Relaxed structures from a DFT study of the aqueous cleavage of the Si-Ge bond of SiH(GeH3)(OH)-GeH3 (a cluster model of SiGe) by OH⁻; 3 further explicit waters

They can include metastable forms and fragments. Learned potentials proposed many of the starting structures.

The reactants' complex (2 Ge, 15 H, 5 O and 1 Si atoms, charge -1, singlet), relaxed in B3LYP-D4 in a continuum of water:
23
pbc="F F F"
O 0.007 -0.376 0.584
Si -1.294 0.316 -0.081
Ge -2.479 -1.211 -1.51
Ge -0.696 2.229 -1.409
O 0.941 0.502 2.885
O 0.043 -3.034 0.755
O 3.377 1.077 1.602
O 2.299 -0.09 -0.718
H 0.984 -0.263 3.477
H -2.281 0.799 0.938
H -1.624 -1.634 -2.73
H -2.87 -2.52 -0.778
H -3.788 -0.606 -2.075
H -1.911 2.866 -2.126
H -0.035 3.352 -0.57
H 0.325 1.852 -2.512
H 0.55 0.147 2.027
H 0.016 -2.036 0.691
H -0.789 -3.323 0.35
H 2.583 0.909 2.158
H 3.108 0.713 0.729
H 1.413 -0.213 -0.259
H 2.121 0.546 -1.427

The products' complex (2 Ge, 15 H, 5 O and 1 Si atoms, charge -1, singlet), relaxed in B3LYP-D4 in a continuum of water:
23
pbc="F F F"
O -2.019 -1.881 0.828
Si -2.259 -0.317 0.294
Ge -1.256 1.134 1.943
Ge 2.702 0.643 0.025
O -1.71 -0.033 -1.179
O 0.589 -2.661 0.409
O 0.308 -1.469 -2.019
O -0.722 2.272 -1.999
H -1.085 -2.204 0.773
H -3.742 -0.162 0.413
H 0.088 0.595 2.494
H -2.167 1.312 3.19
H -0.96 2.57 1.44
H 3.787 1.675 0.38
H 2.663 -0.449 1.109
H 3.032 0.003 -1.336
H 1.335 1.338 -0.051
H 1.207 -2.127 0.933
H 0.607 -2.249 -0.495
H -0.464 -0.886 -1.721
H 1.032 -0.856 -2.215
H 0.136 2.347 -1.556
H -1.102 1.405 -1.658

An intermediate (2 Ge, 15 H, 5 O and 1 Si atoms, charge -1, singlet), relaxed in B3LYP-D4 in a continuum of water:
23
pbc="F F F"
O -0.787 -1.504 0.333
Si 0.84 -1.183 -0.094
Ge 1.556 1.07 -0.57
Ge 0.059 -1.424 -2.54
O 1.242 -1.129 1.654
O -2.638 0.308 -0.544
O -2.086 2.024 1.624
O 0.23 1.059 2.881
H -0.919 -1.558 1.294
H 1.837 -2.263 -0.381
H 2.446 1.772 0.496
H 2.349 1.145 -1.904
H 0.336 2.005 -0.773
H 1.243 -1.504 -3.572
H -0.849 -0.325 -3.206
H -0.745 -2.729 -2.899
H 0.616 0.248 2.451
H -1.988 -0.39 -0.28
H -2.303 0.636 -1.393
H -1.269 1.65 2.025
H -2.27 1.457 0.843
H 2.198 -1.112 1.809
H 0.901 1.745 2.747

An intermediate (2 Ge, 15 H, 5 O and 1 Si atoms, charge -1, singlet), relaxed in B3LYP-D4 in a continuum of water:
23
pbc="F F F"
O 0.272 0.758 -1.604
Si -1.284 0.186 -1.713
Ge -1.273 -2.2 -1.928
Ge 1.956 -1.164 0.484
O -1.264 -0.164 1.959
O 0.564 3.051 -0.054
O -2.201 0.65 -0.425
O 0.707 1.719 2.357
H 0.9 0.173 -1.073
H -1.887 0.857 -2.887
H -1.146 -2.895 -0.557
H -0.117 -2.697 -2.822
H -2.593 -2.689 -2.567
H 2.584 -0.356 1.725
H 3.061 -2.319 0.507
H 0.906 -1.964 1.396
H -0.713 -0.949 1.787
H 1.386 3.5 -0.302
H 0.489 2.291 -0.678
H 0.694 2.232 1.511
H -1.907 0.329 0.474
H -0.596 0.542 2.155
H 1.462 1.111 2.256
